Relaxed structures from a DFT study of CH3N(C)CHCH2 adsorbed on Al/Co-terminated CoAl(110)

They can include metastable forms and reference structures, such as a clean host or a free molecule. Learned potentials proposed many of the starting structures, and made any amorphous part.

A slab (Al32C4Co32H6N), relaxed in rev-vdW-DF2 with the first 32 atoms held:
75
Lattice="9.8332 0 0 -3.2777 9.2708 0 0 0 25" pbc="T T F"
Al 0 0 6
Co 2.458 0 6
Al 4.917 0 6
Co 7.375 0 6
Co -0.819 2.318 6
Al 1.639 2.318 6
Co 4.097 2.318 6
Al 6.555 2.318 6
Al -1.639 4.635 6
Co 0.819 4.635 6
Al 3.278 4.635 6
Co 5.736 4.635 6
Co -2.458 6.953 6
Al 0 6.953 6
Co 2.458 6.953 6
Al 4.917 6.953 6
Co 0.819 1.159 8.007
Al 3.278 1.159 8.007
Co 5.736 1.159 8.007
Al 8.194 1.159 8.007
Al 0 3.477 8.007
Co 2.458 3.477 8.007
Al 4.917 3.477 8.007
Co 7.375 3.477 8.007
Co -0.819 5.794 8.007
Al 1.639 5.794 8.007
Co 4.097 5.794 8.007
Al 6.555 5.794 8.007
Al -1.639 8.112 8.007
Co 0.819 8.112 8.007
Al 3.278 8.112 8.007
Co 5.736 8.112 8.007
Al 0 0 10.007
Al 4.917 0 10.021
Co 7.372 0.007 10.001
Al 1.648 2.312 10.022
Co 4.105 2.317 10.002
Al 6.553 2.314 10.025
Co 9.007 2.325 10.006
Al -1.639 4.635 9.994
Co 0.81 4.64 10.006
Al 3.278 4.635 10.007
Co 5.745 4.631 10.006
Co -2.451 6.946 10.006
Al 0.003 6.957 10.024
Co 2.451 6.954 10.002
Al 4.908 6.959 10.022
Co -0.816 9.264 10.002
Co 0.815 1.124 11.938
Co 2.49 3.492 11.938
Co 4.066 5.778 11.938
Co 5.741 8.147 11.938
Co 5.737 1.159 11.953
Co 7.445 3.576 12.02
Co -0.887 5.698 12.012
Co 0.819 8.111 11.952
Al 3.269 1.165 12.138
Al 8.193 1.189 12.143
Al 0.082 3.42 12.122
Al 4.946 3.485 12.144
Al 1.609 5.785 12.147
Al 6.475 5.852 12.121
Al -1.637 8.081 12.146
Al 3.287 8.105 12.138
C -1.637 4.64 13.337
H 7.01 2.936 14.741
N -1.637 4.649 14.692
H -0.44 6.349 14.754
C -0.952 5.642 15.409
C 7.472 3.627 15.453
H 8.171 3.083 16.106
H 6.694 4.103 16.071
C -0.912 5.747 16.745
H -0.348 6.564 17.19
H -1.416 5.059 17.42

A slab (Al32C4Co32H6N), relaxed in rev-vdW-DF2 with the first 32 atoms held:
75
Lattice="9.8332 0 0 -3.2777 9.2708 0 0 0 25" pbc="T T F"
Al 0 0 6
Co 2.458 0 6
Al 4.917 0 6
Co 7.375 0 6
Co -0.819 2.318 6
Al 1.639 2.318 6
Co 4.097 2.318 6
Al 6.555 2.318 6
Al -1.639 4.635 6
Co 0.819 4.635 6
Al 3.278 4.635 6
Co 5.736 4.635 6
Co -2.458 6.953 6
Al 0 6.953 6
Co 2.458 6.953 6
Al 4.917 6.953 6
Co 0.819 1.159 8.007
Al 3.278 1.159 8.007
Co 5.736 1.159 8.007
Al 8.194 1.159 8.007
Al 0 3.477 8.007
Co 2.458 3.477 8.007
Al 4.917 3.477 8.007
Co 7.375 3.477 8.007
Co -0.819 5.794 8.007
Al 1.639 5.794 8.007
Co 4.097 5.794 8.007
Al 6.555 5.794 8.007
Al -1.639 8.112 8.007
Co 0.819 8.112 8.007
Al 3.278 8.112 8.007
Co 5.736 8.112 8.007
Al 4.914 0.001 10.018
Co 7.358 0.016 10.021
Al 1.62 2.327 10.006
Co 4.106 2.312 10.01
Al 6.543 2.303 10.008
Co 8.987 2.326 10.012
Al -1.635 4.639 10.019
Co 0.806 4.646 9.998
Al 3.267 4.646 9.997
Co 5.758 4.617 10.009
Co -2.444 6.944 10.003
Al 4.934 6.943 10.005
Co 2.45 6.97 10.003
Al -3.27 9.264 10.002
Co -0.803 9.261 10.006
Al 0.007 6.96 10.051
Co 0.81 1.147 11.926
Co 2.428 3.514 11.927
Co 4.082 5.796 11.92
Co 5.772 8.099 11.93
Al 3.18 1.237 12.038
Co 7.309 3.381 12.039
Co -0.831 5.772 11.963
Al 3.375 8.066 12.042
Al 8.267 1.096 12.104
Al -0.003 3.451 12.124
Al 4.832 3.546 12.062
Al 1.637 5.804 12.109
Al 6.532 5.781 12.133
Al -1.629 8.113 12.131
Co 0.872 8.201 12.059
Co 5.665 1.131 12.179
C 6.686 2.374 13.341
C 2.051 8.988 13.732
H 1.101 8.356 13.87
C 5.108 1.107 14.101
H 2.899 8.492 14.245
H 4.124 1.427 14.477
N 6.205 1.947 14.524
C 6.273 2.662 15.79
H 7.187 3.27 15.783
H 5.401 3.328 15.91
H 6.306 1.947 16.624

A slab (Al32C4Co32H6N), relaxed in rev-vdW-DF2 with the first 32 atoms held:
75
Lattice="9.8332 0 0 -3.2777 9.2708 0 0 0 25" pbc="T T F"
Al 0 0 6
Co 2.458 0 6
Al 4.917 0 6
Co 7.375 0 6
Co -0.819 2.318 6
Al 1.639 2.318 6
Co 4.097 2.318 6
Al 6.555 2.318 6
Al -1.639 4.635 6
Co 0.819 4.635 6
Al 3.278 4.635 6
Co 5.736 4.635 6
Co -2.458 6.953 6
Al 0 6.953 6
Co 2.458 6.953 6
Al 4.917 6.953 6
Co 0.819 1.159 8.007
Al 3.278 1.159 8.007
Co 5.736 1.159 8.007
Al 8.194 1.159 8.007
Al 0 3.477 8.007
Co 2.458 3.477 8.007
Al 4.917 3.477 8.007
Co 7.375 3.477 8.007
Co -0.819 5.794 8.007
Al 1.639 5.794 8.007
Co 4.097 5.794 8.007
Al 6.555 5.794 8.007
Al -1.639 8.112 8.007
Co 0.819 8.112 8.007
Al 3.278 8.112 8.007
Co 5.736 8.112 8.007
Al 0 0.001 10.029
Co 2.45 0.001 10.001
Al 4.907 0.006 10.022
Co -0.816 2.311 10.001
Al 1.639 2.319 10.016
Co 4.093 2.324 10
Al 6.555 2.318 10.007
Al -1.631 4.63 10.022
Co 0.826 4.635 10
Al 3.276 4.634 10.025
Co 5.73 4.644 10.006
Al 0 6.953 10.007
Co 2.468 6.951 10.005
Al 4.917 6.954 9.999
Co 7.363 6.957 10.007
Co 4.104 9.262 10.007
Co 0.824 1.167 11.946
Co 5.74 1.194 11.937
Co 7.369 3.443 11.938
Co -0.79 5.81 11.937
Co 0.788 8.096 11.938
Co 2.456 3.475 11.95
Co 4.167 5.896 12.019
Co 5.661 8.008 12.035
Al 8.194 1.131 12.136
Al 3.288 1.153 12.14
Al -0.01 3.485 12.139
Al 4.914 3.506 12.136
Al 6.635 5.737 12.131
Al 1.666 5.802 12.136
Al -1.667 8.103 12.136
Al 3.195 8.17 12.127
C 4.913 6.96 13.367
H 6.476 9.164 14.394
H 3.694 5.129 14.58
N 4.842 6.881 14.714
C 4.058 5.809 15.357
C 6.208 8.839 15.398
C 5.441 7.769 15.638
H 3.202 6.244 15.895
H 4.695 5.258 16.065
H 0.029 0.139 16.245
H 5.207 7.489 16.666

A slab (Al32C4Co32H6N), relaxed in rev-vdW-DF2 with the first 32 atoms held:
75
Lattice="9.8332 0 0 -3.2777 9.2708 0 0 0 25" pbc="T T F"
Al 0 0 6
Co 2.458 0 6
Al 4.917 0 6
Co 7.375 0 6
Co -0.819 2.318 6
Al 1.639 2.318 6
Co 4.097 2.318 6
Al 6.555 2.318 6
Al -1.639 4.635 6
Co 0.819 4.635 6
Al 3.278 4.635 6
Co 5.736 4.635 6
Co -2.458 6.953 6
Al 0 6.953 6
Co 2.458 6.953 6
Al 4.917 6.953 6
Co 0.819 1.159 8.007
Al 3.278 1.159 8.007
Co 5.736 1.159 8.007
Al 8.194 1.159 8.007
Al 0 3.477 8.007
Co 2.458 3.477 8.007
Al 4.917 3.477 8.007
Co 7.375 3.477 8.007
Co -0.819 5.794 8.007
Al 1.639 5.794 8.007
Co 4.097 5.794 8.007
Al 6.555 5.794 8.007
Al -1.639 8.112 8.007
Co 0.819 8.112 8.007
Al 3.278 8.112 8.007
Co 5.736 8.112 8.007
Al 0.002 0.005 10.019
Co 2.445 0.011 10.003
Al 4.907 0.006 10.002
Co -0.805 2.308 9.998
Co 4.082 2.33 10.006
Al 6.57 2.303 10.006
Al -1.626 4.629 9.997
Co 0.838 4.634 10.003
Al 3.279 4.634 10.018
Co 5.728 4.642 10.011
Co 2.479 6.942 10.021
Al 4.907 6.937 10.008
Al -0.016 6.966 10.004
Co 7.349 6.968 10.009
Co 4.113 9.248 10.012
Al 1.643 2.326 10.051
Co 5.728 1.147 11.926
Co 7.419 3.461 11.927
Co -0.813 5.78 11.92
Co 0.795 8.142 11.929
Co 0.801 1.141 11.963
Al 5.023 3.411 12.039
Al 1.562 5.871 12.042
Co 5.666 8.019 12.039
Al 8.17 1.148 12.124
Al 3.274 1.169 12.131
Al 0.009 3.478 12.108
Co 2.524 3.556 12.058
Al 6.648 5.739 12.063
Al -1.644 8.086 12.133
Al 3.193 8.161 12.103
Co 4.094 5.718 12.18
C 4.924 7.097 13.342
C 2.87 4.931 13.73
H 2.591 3.824 13.868
C 4.253 5.188 14.102
H 2.118 5.564 14.242
H 4.882 4.367 14.48
N 4.677 6.503 14.524
C 5.314 6.814 15.796
H 5.571 7.88 15.79
H 6.237 6.223 15.925
H 4.623 6.6 16.623

A slab (Al32C4Co32H6N), relaxed in rev-vdW-DF2 with the first 32 atoms held:
75
Lattice="9.8332 0 0 -3.2777 9.2708 0 0 0 25" pbc="T T F"
Al 0 0 6
Co 2.458 0 6
Al 4.917 0 6
Co 7.375 0 6
Co -0.819 2.318 6
Al 1.639 2.318 6
Co 4.097 2.318 6
Al 6.555 2.318 6
Al -1.639 4.635 6
Co 0.819 4.635 6
Al 3.278 4.635 6
Co 5.736 4.635 6
Co -2.458 6.953 6
Al 0 6.953 6
Co 2.458 6.953 6
Al 4.917 6.953 6
Co 0.819 1.159 8.007
Al 3.278 1.159 8.007
Co 5.736 1.159 8.007
Al 8.194 1.159 8.007
Al 0 3.477 8.007
Co 2.458 3.477 8.007
Al 4.917 3.477 8.007
Co 7.375 3.477 8.007
Co -0.819 5.794 8.007
Al 1.639 5.794 8.007
Co 4.097 5.794 8.007
Al 6.555 5.794 8.007
Al -1.639 8.112 8.007
Co 0.819 8.112 8.007
Al 3.278 8.112 8.007
Co 5.736 8.112 8.007
Co 7.367 0.002 9.986
Al 9.825 0.006 10.007
Co -0.822 2.321 9.998
Al 1.636 2.327 10.007
Co 4.1 2.301 10.003
Al 6.559 2.324 10.009
Al 3.282 4.625 10.017
Co 5.739 4.634 9.998
Al 8.186 4.617 10.005
Co 0.803 4.654 10.01
Co -2.43 6.942 10.005
Al 4.927 6.949 10.003
Al 0.012 6.968 10.006
Co 2.433 6.961 10.036
Co -0.798 9.26 10.032
Al 1.637 9.267 10.043
Co 0.819 1.182 11.928
Co 5.767 1.183 11.919
Co 2.461 3.454 11.94
Co 7.375 3.474 11.95
Co 4.117 5.792 11.935
Co 5.733 8.105 11.927
Co -0.764 5.845 11.981
Al 3.352 8.095 12.045
Al 3.244 1.179 12.138
Al 8.215 1.157 12.14
Al 0.013 3.485 12.135
Al 4.91 3.484 12.139
Al 1.711 5.723 12.134
Al 6.562 5.802 12.115
Al -1.734 8.165 12.076
Co 0.813 8.114 12.31
C -0.29 6.915 13.318
H 1.735 8.311 13.763
C 0.916 9.031 14.195
H 4.653 0.698 14.517
N -0.456 7.199 14.653
C 0.085 8.371 15.09
H 7.593 6.205 15.156
H -0.743 5.293 15.491
C -1.206 6.288 15.521
H -0.198 8.733 16.078
H -1.196 6.675 16.547
